Relaxed point defects in ZnHgBe2Te4 (I-4)

Each is one defect in a periodic cell, named by the atoms that it adds and removes. Nearby atoms may have rearranged, and its site needn't be the most stable one. Unless it was free, the lattice is the bulk crystal's, which may come from another functional.

One interstitial H atom (Be12HHg6Te24Zn6, charge +1), loosely relaxed in r2SCAN+rVV10:
49
Lattice="2.9988 -8.9964 -5.866 2.9988 8.9964 -5.866 8.9964 -2.9988 5.866" pbc="T T T"
Hg 5.997 -2.923 -8.854
Te 7.546 -4.685 -7.292
Te 4.442 -1.258 -7.259
Te 10.433 -1.233 -7.272
Te 7.564 1.305 -7.278
Te 4.442 4.766 -7.272
Zn 3.015 -8.945 -5.855
Be 5.994 -5.964 -5.869
Zn 2.994 -2.976 -5.859
Zn 8.991 -2.979 -5.91
Be 5.989 0.063 -5.886
Zn 3.02 3.086 -5.851
Te 7.258 -7.536 -4.454
Te 4.733 -4.396 -4.462
Te 7.198 -1.584 -4.501
Te 13.261 -1.545 -4.458
Te 4.723 1.61 -4.467
Te 10.775 1.663 -4.502
Te 7.271 4.468 -4.469
Te 4.752 7.619 -4.473
Te 10.716 -4.347 -4.43
Hg 9.374 -0.401 -3.391
Hg 2.993 -5.965 -2.958
Hg 2.983 0.044 -2.952
Be 5.95 3.087 -2.984
Be 6 -8.961 -2.916
Hg 8.996 -5.972 -2.939
Be 5.991 -2.994 -2.903
Be 12.036 -2.969 -2.894
H 8.384 0.963 -2.141
Te 10.582 -7.687 -1.419
Te 7.428 -4.244 -1.401
Te 4.557 -1.7 -1.427
Te 1.43 1.766 -1.407
Te 10.568 4.324 -1.391
Te 10.621 -1.727 -1.338
Te 7.285 1.908 -1.271
Be 9.031 -8.96 -0.022
Zn 5.97 -5.962 -0.022
Be 3.003 -2.959 -0.003
Be 8.978 -2.985 0.013
Zn 5.934 -0.057 0.065
Be 9.033 3.118 0.074
Te 10.255 -4.55 1.409
Te 7.746 -1.388 1.407
Te 10.258 1.468 1.405
Hg 6.002 -2.958 2.917
Be 9.009 0.044 2.944
Be 9.009 -5.947 2.981

One interstitial H atom (Be12HHg6Te24Zn6, charge -1), loosely relaxed in r2SCAN+rVV10:
49
Lattice="2.9988 -8.9964 -5.866 2.9988 8.9964 -5.866 8.9964 -2.9988 5.866" pbc="T T T"
Hg 6.11 -3 -8.851
Be 9.023 0.007 -8.761
Hg 5.982 3.003 -8.773
Te 4.487 -1.284 -7.293
Te 10.484 -1.29 -7.304
Te 7.598 1.29 -7.263
Te 4.432 4.773 -7.279
Te 7.563 -4.712 -7.176
Zn 9.066 -2.984 -5.869
Be 6.032 0.006 -5.876
Zn 3.039 3.035 -5.872
Be 5.944 -5.923 -5.813
Te 10.789 -4.409 -4.456
Te 7.297 -1.57 -4.48
Te 13.289 -1.558 -4.482
Te 4.775 1.588 -4.503
Te 10.748 1.61 -4.522
Te 7.203 4.41 -4.46
Te 4.795 7.607 -4.498
Te 7.212 -7.496 -4.394
Te 4.667 -4.375 -4.448
Hg 2.977 -0.032 -3.103
Be 6.004 -2.977 -2.952
Hg 9.089 -0.036 -3.021
Hg 9.023 -5.968 -2.942
Be 12.058 -2.987 -2.927
Be 5.482 2.267 -2.246
Te 4.558 -1.722 -1.481
H 4.765 1.347 -1.491
Te 1.478 1.752 -1.453
Te 10.612 4.365 -1.453
Te 10.602 -7.72 -1.445
Te 7.437 -4.223 -1.438
Te 10.632 -1.72 -1.41
Te 7.692 1.778 -1.423
Zn 5.758 0.336 -0.328
Be 9.021 -8.979 -0.033
Zn 11.978 -5.958 -0.033
Zn 5.961 -5.889 0.012
Be 3.09 -2.998 -0.021
Be 8.965 -2.914 -0.019
Zn 0.062 0.048 -0.039
Be 9.132 3.081 0.009
Te 10.198 -4.567 1.33
Te 7.696 -1.29 1.28
Te 10.326 1.45 1.414
Hg 6.023 -2.987 2.679
Be 8.993 -5.977 2.924
Be 9.011 -0.015 2.892

One interstitial H atom (Be24HHg12Te48Zn12, atomic moments summing to 0.6 μB), relaxed in r2SCAN+rVV10:
97
Lattice="-8.9964 -8.9964 -5.866 8.9964 -8.9964 -5.866 5.9976 -5.9976 11.7321" pbc="T T T"
Hg 0.004 -14.998 -8.806
Te 1.575 -16.726 -7.267
Te -1.567 -13.267 -7.275
Te 4.424 -13.251 -7.267
Zn -2.987 -15 -5.868
Zn 3.003 -14.989 -5.868
Be 0.001 -11.997 -5.871
Be 5.998 -11.998 -5.853
Zn -8.984 -9.003 -5.865
Zn -2.993 -8.984 -5.853
Te -1.251 -16.414 -4.454
Te 4.799 -16.381 -4.527
Te 1.272 -13.565 -4.459
Te -7.251 -10.423 -4.456
Te -1.256 -10.419 -4.467
Te 4.727 -10.422 -4.461
Te 1.282 -7.569 -4.463
Te 7.274 -13.563 -4.445
Te -4.724 -7.566 -4.445
Te 7.268 -7.594 -4.45
Hg 3.236 -18.254 -3.157
Be 6.01 -14.997 -2.929
Be -0.048 -14.931 -2.947
Hg -3.03 -11.961 -2.949
Hg 3.002 -11.993 -2.927
Hg 9.005 -11.984 -2.92
Be -5.998 -8.991 -2.929
Be 0.022 -9 -2.948
Be 5.993 -9.006 -2.93
Hg -2.991 -5.99 -2.917
Hg 3.003 -5.99 -2.926
H 2.378 -17.125 -2.024
Te 7.425 -16.259 -1.399
Te -1.458 -13.682 -1.404
Te 4.566 -13.738 -1.404
Te 1.431 -10.261 -1.402
Te 7.41 -10.264 -1.398
Te -4.58 -10.244 -1.392
Te -1.395 -7.736 -1.425
Te 4.577 -7.731 -1.403
Te 1.423 -4.263 -1.396
Te 4.664 -19.819 -1.342
Te 1.183 -16.013 -1.151
Zn 6.005 -17.982 0.009
Be -2.997 -14.987 0.009
Be 9 -14.995 0.004
Zn -0.002 -11.975 0.011
Zn 5.988 -12.004 0
Be -2.963 -8.99 -0.024
Be 3.004 -8.995 0.001
Be 8.996 -8.997 -0.007
Zn -0.005 -6 0.002
Be 3.006 -3.007 0.004
Be 3.002 -14.907 0.08
Te 1.747 -19.421 1.396
Te 7.737 -19.414 1.413
Te 4.249 -16.566 1.396
Te 10.268 -16.559 1.416
Te -4.253 -13.418 1.417
Te 7.72 -13.43 1.408
Te -1.728 -10.565 1.419
Te 4.274 -10.562 1.412
Te 10.223 -10.63 1.353
Te 1.734 -7.426 1.403
Te 4.267 -4.586 1.401
Te 1.73 -13.359 1.464
Be 3.005 -17.998 2.933
Be 9.002 -17.989 2.934
Hg 0.036 -15.022 2.945
Hg 5.985 -15.001 2.933
Hg 12.003 -14.99 2.943
Be -2.947 -12.035 2.949
Be 8.992 -12.014 2.934
Hg 0.009 -8.993 2.943
Hg 6.002 -8.983 2.934
Be 3.002 -6.006 2.927
Be 3.012 -11.953 2.97
Te 1.598 -16.742 4.476
Te 7.568 -16.73 4.458
Te -1.532 -13.29 4.469
Te 4.428 -13.253 4.471
Te 10.42 -13.265 4.465
Te 1.584 -10.706 4.492
Te 7.569 -10.736 4.455
Te 4.431 -7.253 4.469
Te 1.579 -4.747 4.455
Zn 8.991 -15.001 5.859
Be 0.011 -11.992 5.878
Be 6.002 -11.996 5.873
Be 12.006 -12.024 5.871
Zn 3.017 -8.976 5.887
Zn 8.942 -9.039 5.925
Zn 3.011 -3.019 5.851
Te 4.738 -10.419 7.279
Te 7.242 -7.567 7.309
Be 5.984 -8.999 8.821
Te 4.569 -7.732 10.344
